Relaxed point defects in In2AlSb3 (I-4m2)

Each is one defect in a periodic cell, named by the atoms that it adds and removes. Nearby atoms may have rearranged, and its site needn't be the most stable one. Unless it was free, the lattice is the bulk crystal's, which may come from another functional.

One interstitial Co atom (Al9CoIn18Sb27, charge -1, atomic moments summing to 1.6 μB), loosely relaxed in r2SCAN+rVV10:
55
Lattice="13.5564 0 0 0 13.5564 0 6.7782 6.7782 9.607" pbc="T T T"
Al 13.559 4.617 0.007
Al 4.596 9.114 0.008
Al 13.392 9.105 0.052
Al 9.396 9.166 0.081
Co 11.355 10.688 0.404
Sb 11.339 13.302 1.238
Sb 6.96 9.085 1.344
Sb 2.273 4.52 1.445
Sb 6.808 4.53 1.433
Sb 2.238 9.088 1.355
Sb 2.298 13.586 1.424
Sb 6.831 13.579 1.413
Sb 11.316 4.319 1.478
Sb 11.405 8.571 1.775
In 2.16 6.844 3.035
In 6.8 6.846 3.038
In 6.776 2.261 3.12
In 15.763 2.257 3.146
In 11.264 11.084 3.127
In 2.229 11.3 3.093
In 6.786 11.294 3.08
In 11.277 15.495 3.097
In 11.243 6.277 3.507
Sb 4.482 6.926 4.624
Sb 4.515 11.372 4.736
Sb 9.027 11.321 4.783
Sb 13.538 11.35 4.776
Sb 4.502 15.841 4.763
Sb 9.029 15.814 4.799
Sb 13.511 15.833 4.82
Sb 8.876 6.678 4.927
Sb 13.608 6.708 4.895
In 4.502 4.656 6.24
In 9.016 9.048 6.425
In 13.504 9.075 6.407
In 18.041 9.102 6.396
In 8.995 13.571 6.472
In 13.588 13.587 6.494
In 18.052 13.592 6.46
In 8.865 17.962 6.642
In 13.675 18.027 6.601
Sb 11.267 9.101 8.122
Sb 6.745 9.184 8.089
Sb 15.782 9.186 8.073
Sb 11.285 13.629 8.135
Sb 11.286 18.12 8.132
Sb 6.738 13.65 8.159
Sb 15.845 13.691 8.198
Sb 6.494 18.199 8.233
Sb 16.021 18.171 8.194
Al 15.828 6.937 9.516
Al 6.862 6.952 9.536
Al 11.339 6.832 9.581
Al 11.317 11.367 9.586
Al 15.865 11.396 9.602

One interstitial Co atom (Al9CoIn18Sb27, charge -3), relaxed in r2SCAN+rVV10:
55
Lattice="13.5564 0 0 0 13.5564 0 6.7782 6.7782 9.607" pbc="T T T"
Al 0.076 4.549 0.015
Al 4.589 4.566 0.034
Al 9.088 4.563 0.002
Al 0.149 9.048 0.022
Al 4.548 9.093 0.019
Al 9.173 13.397 0.145
Al 9.244 9.317 0.214
Co 8.205 11.341 0.922
Sb 6.722 13.412 1.334
Sb 6.796 9.101 1.386
Sb 11.528 13.634 1.405
Sb 2.326 4.499 1.5
Sb 6.84 4.494 1.523
Sb 11.365 4.486 1.485
Sb 11.565 8.968 1.549
Sb 2.352 9.062 1.519
Sb 2.31 13.492 1.506
In 10.228 11.329 2.327
In 6.807 6.865 3.108
In 6.783 15.639 3.068
In 11.375 6.727 3.174
In 2.295 6.773 3.175
In 2.291 15.773 3.174
In 11.358 15.77 3.165
In 6.982 11.269 3.253
In 15.694 11.274 3.319
Sb 13.261 11.285 4.72
Sb 4.573 6.791 4.837
Sb 9.073 6.773 4.797
Sb 13.59 6.816 4.849
Sb 4.567 11.302 4.773
Sb 9.049 15.733 4.769
Sb 13.587 15.71 4.844
Sb 4.57 15.792 4.835
Sb 9.227 11.254 4.962
In 9.007 18.019 6.415
In 13.502 18.042 6.362
In 9.106 8.991 6.539
In 13.611 9.149 6.484
In 17.999 9.075 6.5
In 13.666 13.392 6.518
In 9.09 13.529 6.532
In 17.989 13.513 6.528
In 18.042 18.065 6.51
Sb 15.69 18.101 8.047
Sb 6.794 9.087 8.113
Sb 6.787 13.585 8.146
Sb 11.268 18.099 8.101
Sb 11.335 9.06 8.201
Sb 11.35 13.615 8.187
Sb 6.787 18.098 8.162
Sb 15.792 8.991 8.262
Sb 15.814 13.728 8.332
Al 6.934 6.848 9.572
Al 11.264 6.795 9.593

One interstitial Co atom (Al9CoIn18Sb27, charge -2, atomic moments summing to 0.9 μB), relaxed in r2SCAN+rVV10:
55
Lattice="13.5564 0 0 0 13.5564 0 6.7782 6.7782 9.607" pbc="T T T"
Al 0.082 4.555 0.021
Al 4.589 4.561 0.033
Al 9.109 4.565 0.009
Al 0.133 9.046 0.026
Al 4.543 9.078 0.032
Al 9.215 9.237 0.136
Al 9.132 13.457 0.074
Al 4.533 13.551 0.051
Co 8.114 11.328 0.777
Sb 6.81 9.066 1.427
Sb 11.473 13.639 1.388
Sb 2.333 4.502 1.502
Sb 6.854 4.508 1.504
Sb 11.377 4.499 1.491
Sb 11.52 8.963 1.526
Sb 2.338 9.057 1.532
Sb 2.31 13.487 1.526
Sb 6.771 13.468 1.473
In 10.167 11.319 2.262
In 6.832 6.822 3.142
In 6.822 15.747 3.142
In 11.403 6.733 3.188
In 2.287 6.766 3.18
In 2.285 15.781 3.166
In 11.374 15.78 3.159
In 6.886 11.24 3.288
In 15.649 11.267 3.327
Sb 13.193 11.275 4.677
Sb 4.578 6.809 4.825
Sb 9.103 6.794 4.808
Sb 4.497 11.283 4.815
Sb 4.564 15.765 4.826
Sb 9.093 15.764 4.802
Sb 13.611 6.801 4.885
Sb 9.205 11.254 4.908
Sb 13.599 15.721 4.854
In 13.523 18.027 6.419
In 4.602 18.062 6.442
In 9.03 18.054 6.434
In 9.123 9.009 6.548
In 18.017 9.055 6.532
In 13.587 9.17 6.459
In 13.631 13.371 6.475
In 9.075 13.52 6.515
In 18.008 13.509 6.537
Sb 15.819 18.106 7.996
Sb 6.812 9.094 8.126
Sb 6.79 13.584 8.148
Sb 11.283 18.1 8.136
Sb 11.356 9.039 8.228
Sb 15.768 9.025 8.231
Sb 11.345 13.604 8.178
Sb 6.816 18.104 8.179
Sb 15.79 13.684 8.275
Al 6.92 6.852 9.589

One interstitial Co atom (Al9CoIn18Sb27, atomic moments summing to 1.1 μB), loosely relaxed in r2SCAN+rVV10:
55
Lattice="13.5564 0 0 0 13.5564 0 6.7782 6.7782 9.607" pbc="T T T"
Al 0.029 4.629 0.016
Al 9.094 4.635 0.012
Al 4.56 9.097 0.009
Al 13.377 9.121 0.036
Al 9.319 9.134 0.094
Co 11.273 10.68 0.37
Sb 11.335 13.298 1.199
Sb 6.821 4.525 1.444
Sb 2.204 9.096 1.359
Sb 6.918 9.084 1.367
Sb 2.296 13.584 1.422
Sb 6.837 13.569 1.423
Sb 11.34 4.327 1.482
Sb 2.293 4.527 1.459
Sb 11.397 8.566 1.739
In 2.17 6.847 3.047
In 6.837 6.829 3.05
In 2.248 2.259 3.14
In 6.797 2.255 3.122
In 11.229 11.078 3.082
In 2.218 11.308 3.094
In 6.782 11.29 3.102
In 11.288 15.502 3.097
In 11.282 6.258 3.536
Sb 4.51 6.967 4.616
Sb 13.501 11.325 4.737
Sb 4.502 11.388 4.735
Sb 9.027 11.327 4.783
Sb 4.531 15.841 4.77
Sb 9.05 15.814 4.794
Sb 13.55 15.775 4.8
Sb 8.915 6.705 4.95
Sb 13.665 6.659 4.961
In 4.483 4.679 6.189
In 9.042 9.076 6.444
In 13.493 9.069 6.4
In 18.042 9.128 6.406
In 13.562 13.536 6.483
In 8.995 13.575 6.475
In 18.046 13.594 6.471
In 13.653 17.913 6.632
In 8.87 17.953 6.62
Sb 11.283 9.104 8.14
Sb 6.754 9.211 8.08
Sb 15.773 9.223 8.066
Sb 11.278 13.619 8.139
Sb 6.738 13.653 8.158
Sb 15.822 13.685 8.186
Sb 11.271 18.119 8.156
Sb 6.467 18.221 8.213
Sb 16.051 18.201 8.194
Al 6.871 6.98 9.52
Al 15.808 6.979 9.504
Al 11.346 6.838 9.591
Al 11.329 11.369 9.598

One interstitial Co atom (Al9CoIn18Sb27, charge +2, atomic moments summing to 2.5 μB), loosely relaxed in r2SCAN+rVV10:
55
Lattice="13.5564 0 0 0 13.5564 0 6.7782 6.7782 9.607" pbc="T T T"
Al 0.027 4.542 0
Al 9.056 4.532 0
Al 9.022 13.548 0.006
Co 10.296 11.282 0.641
Sb 2.284 4.493 1.442
Sb 6.802 4.499 1.443
Sb 11.321 4.498 1.449
Sb 11.358 9.017 1.434
Sb 2.291 13.533 1.449
Sb 11.379 13.562 1.449
Sb 2.28 9.005 1.454
Sb 6.783 9.034 1.459
Sb 6.785 13.526 1.462
In 2.237 2.238 3.107
In 6.748 2.242 3.11
In 2.229 6.733 3.116
In 6.739 6.749 3.109
In 2.241 11.264 3.106
In 6.706 11.274 3.146
In 11.218 2.276 3.202
In 11.211 6.707 3.189
In 11.266 11.272 3.274
Sb 4.492 6.784 4.768
Sb 8.964 6.811 4.814
Sb 13.534 6.802 4.778
Sb 4.466 11.283 4.813
Sb 8.96 11.314 4.821
Sb 13.586 11.293 4.819
Sb 4.496 15.779 4.762
Sb 8.966 15.809 4.823
Sb 13.549 15.779 4.774
In 4.524 4.496 6.37
In 18.045 13.545 6.449
In 8.992 18.084 6.442
In 13.345 18.055 6.383
In 13.518 9.013 6.485
In 18.043 9.009 6.454
In 9.003 9.051 6.481
In 9.003 13.557 6.492
In 13.512 13.55 6.482
Sb 15.765 18.091 7.997
Sb 15.805 9.039 8.144
Sb 6.739 9.075 8.135
Sb 11.266 9.087 8.142
Sb 6.734 13.571 8.14
Sb 11.267 13.592 8.149
Sb 15.802 13.575 8.13
Sb 6.73 18.102 8.118
Sb 11.214 18.119 8.172
Al 6.851 6.803 9.555
Al 11.318 6.835 9.595
Al 11.321 11.336 9.603
Al 6.845 15.838 9.556
Al 11.306 15.843 9.6
Al 15.774 15.83 9.583

One interstitial P atom (Al9In18PSb27, charge -3), loosely relaxed in r2SCAN+rVV10:
55
Lattice="13.5564 0 0 0 13.5564 0 6.7782 6.7782 9.607" pbc="T T T"
Al 0.023 0.034 0.008
Al 4.411 9.043 0.009
Al 4.451 4.488 0.058
Al 9.02 4.495 0.064
Al 4.525 13.555 0.065
Al 9.096 13.594 0.114
Al 0.127 8.856 0.164
Al 8.881 8.808 0.346
Sb 11.413 10.105 0.709
Sb 2.188 4.489 1.536
Sb 6.726 4.476 1.511
Sb 11.267 4.646 1.525
Sb 6.534 8.933 1.541
Sb 6.792 13.543 1.544
Sb 2.264 13.55 1.544
Sb 2.334 8.938 1.607
Sb 11.369 13.866 1.559
In 12.328 7.327 2.067
P 10.046 8.488 2.312
In 11.436 11.524 3.126
In 6.802 11.22 3.155
In 2.287 11.259 3.19
In 6.742 15.799 3.244
In 11.266 2.493 3.297
In 6.788 6.708 3.288
In 15.722 15.797 3.256
In 15.701 6.697 3.356
Sb 9.369 6.652 4.419
Sb 9.136 11.151 4.723
Sb 13.254 6.719 4.764
Sb 4.486 6.647 4.924
Sb 4.551 11.272 4.87
Sb 13.599 11.258 4.889
Sb 4.462 15.834 4.911
Sb 8.993 15.823 4.93
Sb 13.509 15.918 4.992
In 9.061 8.747 6.297
In 8.974 4.713 6.422
In 9.008 13.405 6.382
In 13.523 8.907 6.493
In 18.057 8.965 6.504
In 18.024 13.543 6.542
In 13.488 13.554 6.521
In 18.023 18.034 6.713
In 13.59 18.253 6.668
Sb 6.844 9.007 8.068
Sb 6.79 13.49 8.127
Sb 11.225 9.016 8.165
Sb 15.781 9.02 8.184
Sb 11.199 13.525 8.178
Sb 15.743 13.536 8.214
Sb 6.857 18.053 8.231
Sb 11.196 18.086 8.193
Sb 15.749 17.989 8.44
Al 20.275 11.217 9.606

One interstitial P atom (Al9In18PSb27, charge -1), loosely relaxed in r2SCAN+rVV10:
55
Lattice="13.5564 0 0 0 13.5564 0 6.7782 6.7782 9.607" pbc="T T T"
Al 0.02 4.573 0.008
Al 4.627 9.151 0.019
P 11.038 10.081 0.231
Sb 2.258 9.102 1.231
Sb 11.295 4.356 1.419
Sb 6.895 9.041 1.441
Sb 11.333 13.312 1.435
Sb 6.815 13.544 1.432
Sb 2.27 4.517 1.475
Sb 6.784 4.487 1.46
Sb 2.298 13.562 1.453
Sb 12.13 8.912 2.3
In 2.183 6.903 2.988
In 11.034 6.545 3.109
In 6.704 6.775 3.104
In 2.221 11.234 3.071
In 6.777 11.29 3.125
In 11.321 15.605 3.057
In 2.233 2.241 3.167
In 6.758 15.777 3.152
In 11.351 11.342 3.467
Sb 13.457 6.926 4.639
Sb 4.414 6.838 4.701
Sb 8.909 6.806 4.844
Sb 4.493 11.309 4.753
Sb 4.509 15.835 4.821
Sb 9.073 15.824 4.756
Sb 13.518 15.885 4.806
Sb 8.965 11.358 4.898
Sb 13.696 11.479 4.971
In 13.581 4.719 6.296
In 4.55 4.604 6.405
In 13.543 9.09 6.441
In 18.04 9.054 6.421
In 9.133 18.076 6.423
In 8.985 9.065 6.51
In 18.06 13.542 6.455
In 8.989 13.655 6.534
In 13.585 13.72 6.586
Sb 15.775 18.127 7.971
Sb 6.867 18.198 8.009
Sb 15.794 8.999 8.125
Sb 11.283 9.098 8.132
Sb 11.389 18.141 8.083
Sb 6.705 9.084 8.168
Sb 15.849 13.53 8.198
Sb 6.711 13.629 8.2
Sb 11.28 13.646 8.183
Al 15.837 15.852 9.467
Al 20.064 15.988 9.476
Al 6.823 6.801 9.592
Al 11.324 6.821 9.576
Al 15.808 11.24 9.584
Al 11.3 11.354 9.605
Al 15.85 20.275 9.563

One interstitial P atom (Al9In18PSb27, charge +1), loosely relaxed in r2SCAN+rVV10:
55
Lattice="13.5564 0 0 0 13.5564 0 6.7782 6.7782 9.607" pbc="T T T"
Al 13.559 0.04 0.017
Al 4.498 0.111 0.017
Al 8.955 0.208 0.019
Al 0.066 4.537 0.02
Al 4.567 4.607 0
Al 9.119 4.603 0.044
Al 0.222 9.022 0.016
Al 9.614 8.62 0.204
P 8.79 10.685 0.649
Sb 6.818 9.157 1.406
Sb 11.257 13.46 1.399
Sb 11.371 4.444 1.483
Sb 2.325 4.5 1.472
Sb 6.831 4.56 1.452
Sb 2.437 9.033 1.509
Sb 2.25 13.538 1.48
Sb 6.717 13.622 1.505
Sb 11.739 8.783 1.706
In 2.266 2.243 3.144
In 2.371 6.746 3.146
In 11.215 11.193 3.081
In 11.248 15.693 3.098
In 6.736 2.323 3.179
In 6.935 6.782 3.152
In 15.758 11.291 3.176
In 6.631 11.361 3.214
In 11.482 6.54 3.328
Sb 13.524 15.76 4.745
Sb 4.631 6.81 4.807
Sb 9.141 6.799 4.846
Sb 8.98 11.278 4.762
Sb 13.48 11.293 4.794
Sb 9.021 15.828 4.799
Sb 13.736 6.768 4.903
Sb 4.421 11.318 4.882
Sb 4.485 15.849 4.851
In 9.009 13.537 6.417
In 13.472 13.547 6.444
In 13.273 18.005 6.361
In 18.025 9.036 6.505
In 8.993 9.07 6.487
In 13.516 9.071 6.496
In 18.096 13.583 6.502
In 8.885 18.073 6.465
In 17.998 18.094 6.521
Sb 15.541 18.479 7.942
Sb 15.778 13.546 8.11
Sb 11.25 13.629 8.135
Sb 11.148 18.193 8.149
Sb 6.744 9.066 8.163
Sb 11.256 9.13 8.154
Sb 15.772 9.203 8.168
Sb 6.805 13.567 8.161
Sb 6.686 18.078 8.218
Al 11.347 15.918 9.524

One interstitial P atom (Al9In18PSb27, charge -2, atomic moments summing to 0.5 μB), loosely relaxed in r2SCAN+rVV10:
55
Lattice="13.5564 0 0 0 13.5564 0 6.7782 6.7782 9.607" pbc="T T T"
Al 9.038 4.514 0.043
Al 4.384 9.053 0.021
Al 13.571 13.547 0.036
Al 4.496 4.506 0.062
Al 4.531 13.567 0.055
Al 9.075 13.585 0.092
Al 13.657 8.856 0.153
Al 8.868 8.853 0.297
Sb 11.412 10.126 0.792
Sb 2.231 4.477 1.527
Sb 6.768 4.49 1.517
Sb 11.33 4.586 1.455
Sb 6.528 8.942 1.537
Sb 2.273 13.525 1.533
Sb 6.788 13.539 1.533
Sb 2.295 8.918 1.63
Sb 11.341 13.839 1.557
In 12.12 7.26 2.125
P 9.949 8.527 2.336
In 6.789 11.227 3.149
In 2.28 11.254 3.197
In 11.395 11.545 3.216
In 6.757 15.796 3.223
In 15.773 15.778 3.226
In 11.278 2.475 3.293
In 6.823 6.722 3.284
In 15.774 6.665 3.357
Sb 9.365 6.662 4.496
Sb 13.328 6.794 4.742
Sb 9.086 11.181 4.771
Sb 4.536 6.639 4.932
Sb 4.545 11.259 4.865
Sb 13.604 11.304 4.904
Sb 4.488 15.819 4.899
Sb 9.002 15.831 4.917
Sb 13.541 15.894 4.936
In 9.061 8.777 6.33
In 8.972 4.682 6.443
In 9.017 13.448 6.411
In 13.519 8.972 6.503
In 18.052 8.961 6.501
In 18.03 13.528 6.522
In 13.503 13.584 6.546
In 13.527 4.655 6.575
In 18.016 18.007 6.703
Sb 6.835 8.952 8.073
Sb 6.782 13.477 8.138
Sb 11.232 9.036 8.174
Sb 15.784 9.026 8.183
Sb 11.211 13.545 8.188
Sb 15.769 13.558 8.211
Sb 6.839 18.011 8.235
Sb 11.198 18.098 8.189
Sb 15.704 18.01 8.359
Al 6.791 11.181 9.57

One interstitial P atom (Al9In18PSb27, atomic moments summing to 0.5 μB), loosely relaxed in r2SCAN+rVV10:
55
Lattice="13.5564 0 0 0 13.5564 0 6.7782 6.7782 9.607" pbc="T T T"
P 11.023 9.972 0.353
Sb 2.312 9.081 1.329
Sb 11.31 4.386 1.395
Sb 6.782 4.495 1.447
Sb 6.86 9.031 1.435
Sb 11.331 13.488 1.425
Sb 2.292 13.574 1.443
Sb 6.812 13.552 1.429
Sb 2.272 4.531 1.453
Sb 12.155 8.84 2.318
In 2.19 6.852 3.045
In 6.748 2.235 3.132
In 2.227 2.264 3.136
In 6.7 6.766 3.099
In 2.248 11.279 3.083
In 6.78 11.292 3.102
In 11.306 15.718 3.124
In 11.092 6.466 3.216
In 11.35 11.409 3.319
Sb 4.436 6.821 4.728
Sb 13.492 6.865 4.732
Sb 8.896 6.785 4.849
Sb 4.517 11.303 4.751
Sb 9 11.323 4.828
Sb 4.494 15.831 4.791
Sb 9.035 15.824 4.767
Sb 13.539 15.897 4.812
Sb 13.662 11.448 4.898
In 18.064 4.576 6.397
In 13.551 4.663 6.39
In 13.528 9.099 6.438
In 18.045 9.051 6.424
In 18.066 13.545 6.423
In 9.07 18.061 6.448
In 9.015 9.059 6.484
In 8.997 13.611 6.487
In 13.566 13.687 6.528
Sb 15.773 18.149 8.031
Sb 6.8 18.179 8.045
Sb 15.789 9.045 8.111
Sb 6.73 9.095 8.133
Sb 11.284 9.101 8.135
Sb 15.838 13.531 8.142
Sb 11.275 13.635 8.148
Sb 11.327 18.145 8.106
Sb 6.721 13.646 8.167
Al 15.775 15.829 9.443
Al 20.245 15.969 9.549
Al 6.824 6.827 9.579
Al 11.323 6.834 9.584
Al 15.839 6.788 9.567
Al 15.808 11.275 9.587
Al 6.812 11.363 9.584
Al 11.305 11.363 9.593
Al 11.388 15.907 9.588
